Relaxed surfaces of Mg9Nb7O24 (R3)

Miller indices refer to the conventional cell with roughly a = 10.4 Å, c = 14.1 Å. A slab's termination, or an adsorbate's site, needn't be the most stable one. Unless it was free, the lattice is the bulk crystal's, which may come from another functional.

A (0001) slab (27 Mg, 21 Nb and 72 O atoms, net moment 15 μB), relaxed in r2SCAN with the first 40 atoms held:
120
Lattice="10.4013 0 0 -5.2007 9.0078 0 0 0 28.2997" pbc="T T F"
Nb 2.623 1.529 12.076
Nb 7.766 1.507 12.076
Mg 0 6.005 12.129
Nb 5.213 5.972 12.076
O 6.803 0.039 13.002
O 1.585 0.097 13.036
O 9.524 1.324 13.036
O 4.315 1.379 13.026
O 7.05 3.048 13.026
O 1.833 3.096 13.002
O -1.109 4.541 13.033
O 4.237 4.582 13.026
O 1.823 5.777 13.033
O 6.966 5.872 13.002
O 4.493 7.586 13.036
O -0.713 7.698 13.033
Mg -0.038 3.019 13.805
Mg -2.567 7.531 13.805
Mg 2.605 7.466 13.805
Mg 5.201 3.003 13.936
Nb 0 0 14.433
Nb -2.574 4.535 14.408
Nb 2.56 4.512 14.408
Nb 0.013 8.969 14.408
O 5.898 1.537 15.285
O 3.583 3.132 15.285
O 6.121 4.339 15.285
O 0.765 1.611 15.381
O -1.559 3.074 15.37
O 0.839 4.347 15.395
O -1.856 6.108 15.395
O 3.318 6.12 15.37
O -4.188 7.54 15.381
O 1.017 7.561 15.395
O -1.759 8.821 15.37
O 3.423 8.865 15.381
Mg 2.685 1.546 16.16
Mg 7.72 1.553 16.16
Mg 5.197 5.91 16.16
Mg 0 6.005 16.223
Nb 2.537 4.52 7.739
Nb -2.555 4.551 7.739
Nb 0.018 8.945 7.739
Mg 0 0 7.995
O 1.692 2.937 8.266
O -0.777 4.455 8.286
O -3.503 6.073 8.266
O 1.731 6.107 8.286
O -0.954 7.454 8.286
O 1.811 9.005 8.266
O 4.426 1.529 8.368
O -0.791 1.677 8.395
O 6.864 3.069 8.368
O 4.312 4.41 8.368
O 4.144 7.484 8.395
O -3.353 8.855 8.395
Mg 2.615 1.456 9.23
Mg 7.833 1.536 9.23
Mg 5.154 6.016 9.23
Mg 0 6.005 9.337
Nb 0.021 2.96 9.622
Nb 5.201 3.003 9.611
Nb -2.648 7.51 9.622
Nb 2.627 7.546 9.622
O 0.722 4.525 10.574
O -1.643 6.12 10.574
O 0.921 7.371 10.574
O 3.317 0.102 10.708
O 8.549 0.108 10.704
O 6.233 1.546 10.692
O 1.02 1.55 10.704
O 3.423 2.837 10.692
O 8.655 2.821 10.708
O 5.946 4.625 10.692
O 3.631 6.085 10.708
O 6.033 7.349 10.704
Mg 0 0 11.541
Mg -2.524 4.544 11.476
Mg 2.527 4.55 11.476
Mg -0.003 8.921 11.476
Nb 0.023 2.957 16.739
Nb -2.651 7.509 16.739
Nb 2.628 7.55 16.739
Mg 5.201 3.003 16.784
O 1.858 0.041 17.678
O 7.03 0.086 17.709
O 4.118 1.537 17.725
O 9.437 1.589 17.678
O 7.011 2.798 17.725
O 1.76 2.877 17.709
O -0.702 4.579 17.733
O 4.472 4.673 17.725
O 6.812 6.045 17.709
O 1.586 6.111 17.733
O -0.884 7.326 17.733
O 4.307 7.378 17.678
Mg 0 0 18.725
Mg 5.176 0 18.678
Mg -2.588 4.482 18.678
Mg 2.613 4.525 18.678
Nb 2.695 1.529 19.133
Nb 7.73 1.569 19.133
Nb 5.177 5.91 19.133
Nb 0 6.005 19.18
O 8.736 0.15 19.894
O 0.963 1.368 19.894
O 5.904 7.49 19.894
O 3.537 0.103 19.999
O 6.107 1.373 20.031
O 3.336 3.033 20.031
O 8.544 3.012 19.999
O 0.954 4.617 19.987
O 6.159 4.602 20.031
O -1.679 5.873 19.987
O 3.521 5.893 19.999
O 0.725 7.525 19.987
Mg 0.026 2.975 20.164
Mg -2.637 7.498 20.164
Mg 2.611 7.543 20.164
Mg 5.201 3.003 20.311

A (01-12) slab (18 Mg, 14 Nb and 48 O atoms, net moment 4 μB), relaxed in r2SCAN with the first 32 atoms held:
80
Lattice="7.6174 0 0 0 10.4013 0 0 0 25.0092" pbc="T T F"
Nb 3.515 2.623 10.431
Nb 7.347 2.56 10.435
Nb 3.533 7.766 10.445
Nb 7.329 7.828 10.42
Mg 5.053 0 10.946
Mg 1.278 10.364 10.877
Mg 1.21 5.201 10.99
Mg 5.167 5.197 10.955
O 6.943 6.121 11.232
O 6.87 0.839 11.314
O 3.05 4.315 11.272
O 3.087 9.524 11.314
O 0.278 3.583 11.975
O 4.054 1.585 12.069
O 4.12 6.803 12.077
O 0.271 8.842 12.077
O 5.165 4.487 12.932
O 1.418 0.765 12.986
O 1.535 5.898 12.956
O 5.251 9.693 13.003
Nb 3.271 0 13.23
Nb 7.115 0.013 13.24
Nb 3.317 5.214 13.234
Mg 7.056 5.201 13.26
Mg 4.822 2.633 13.643
Mg 0.99 2.685 13.64
Mg 0.985 7.72 13.636
Mg 4.874 7.806 13.683
O 6.623 1.765 14.031
O 2.842 3.442 14.083
O 6.68 7.023 14.114
O 2.801 8.624 14.065
O 1.949 0.505 7.396
O 5.554 9.728 7.386
O 5.707 4.438 7.47
O 1.91 5.892 7.504
Nb 7.424 5.112 7.848
Mg 7.383 0.007 7.912
Nb 3.598 5.151 7.878
Nb 3.693 10.29 7.871
Mg 1.52 2.373 8.106
O 3.391 3.177 8.146
Mg 5.346 7.833 8.083
Mg 5.365 2.634 8.205
O 7.192 7.081 8.165
Mg 1.497 7.692 8.224
O 3.331 8.415 8.241
O 7.162 1.865 8.429
O 4.39 1.018 9.276
O 0.637 4.138 9.281
O 4.438 6.2 9.293
O 0.574 9.258 9.286
O 1.688 1.741 10.106
O 5.437 8.572 10.129
O 5.488 3.303 10.168
O 1.731 7.03 10.208
O 3.853 1.004 14.731
O 0.057 9.442 14.715
O 0.05 4.065 14.836
O 3.813 6.194 14.76
O 4.956 8.558 15.728
O 1.228 1.8 15.776
O 4.966 3.38 15.755
O 1.185 7.011 15.753
Nb 2.949 2.609 16.14
Nb 6.786 2.699 16.101
Nb 6.716 7.682 16.069
Nb 2.916 7.86 16.132
Mg 4.604 0.07 16.533
Mg 0.718 5.105 16.485
Mg 4.469 5.243 16.592
Mg 0.646 10.366 16.555
O 6.431 0.93 16.658
O 2.591 4.293 16.8
O 6.338 6.053 16.804
O 2.554 9.529 16.774
O 7.38 8.773 17.329
O 3.639 1.584 17.416
O 3.574 6.83 17.423
O 7.401 3.608 17.493

A (10-11) slab (18 Mg, 14 Nb and 48 O atoms, net moment 10 μB), relaxed in r2SCAN with the first 32 atoms held:
80
Lattice="7.6174 0 0 -0.516 7.5999 0 0 0 28.4938" pbc="T T F"
Mg 4.874 2.615 11.543
Mg 0.985 2.523 11.573
Mg 4.651 6.441 11.579
Mg 0.694 6.469 11.6
O 1.535 0.78 12.437
O 6.68 2.394 12.409
O 4.971 4.606 12.434
O 2.534 6.069 12.439
Nb 3.317 0.515 13.126
Nb 2.999 4.298 13.097
Nb 6.831 4.257 13.145
Mg 7.056 0.525 13.154
O 4.649 7.397 13.449
O 3.82 2.401 13.519
O 1.194 3.586 13.513
O -0.238 6.08 13.454
O 6.354 3.72 15.003
O 3.538 4.781 14.975
O 2.326 7.521 14.999
O 0.036 0.942 15.067
Mg 0.474 6.68 15.248
Mg 0.762 2.802 15.342
Mg 4.306 6.647 15.287
Mg 4.537 2.878 15.362
O 4.965 1.086 16.225
O 0.902 4.889 16.2
O 6.107 6.335 16.186
O 2.571 2.546 16.253
Nb 3.017 0.709 16.941
Nb 6.813 0.734 16.879
Nb 2.755 4.544 16.925
Nb 6.599 4.559 16.922
O 0.615 0.466 7.595
O 6.912 3.162 7.581
O 4.139 4.27 7.609
O 2.853 6.948 7.593
Mg 1.142 2.351 7.853
Mg 5.084 2.495 7.867
Mg 4.694 6.156 7.867
Mg 1.013 6.301 7.853
O 5.449 0.616 8.548
O 6.605 5.865 8.539
O 3.056 2.061 8.56
O 1.382 4.423 8.553
Nb 3.473 0.274 9.288
Nb 7.298 0.315 9.297
Nb 3.241 4.115 9.3
Nb 7.043 4.095 9.278
O 0.308 2.18 9.753
O 5.291 3.414 9.786
O 3.867 5.976 9.791
O 1.23 7.203 9.802
O 4.122 0.751 11.124
O 0.032 4.559 11.117
O 6.431 7.267 11.088
O 2.838 3.434 11.156
O 7.332 2.627 17.306
O 4.705 3.914 17.303
O 3.291 6.482 17.345
O 1.162 0.115 17.378
O 6.367 0.175 18.689
O 3.57 1.279 18.807
O 2.236 3.868 18.803
O 7.163 5.1 18.787
Mg 0.392 2.943 19.225
Mg 4.377 3.13 19.151
Mg 4.07 6.925 19.21
Mg 0.213 7.039 19.251
O 4.407 5.094 20.008
O 6.116 2.877 20.1
O 2.058 6.59 20.113
O 0.956 1.268 20.2
Mg 6.492 0.953 20.645
Nb 2.34 4.722 20.57
Nb 6.313 4.883 20.601
Nb 2.901 1.13 20.714
O 4.605 0.437 21.081
O 0.605 4.214 21.068
O 6.66 6.636 21.05
O 3.181 3.002 21.15
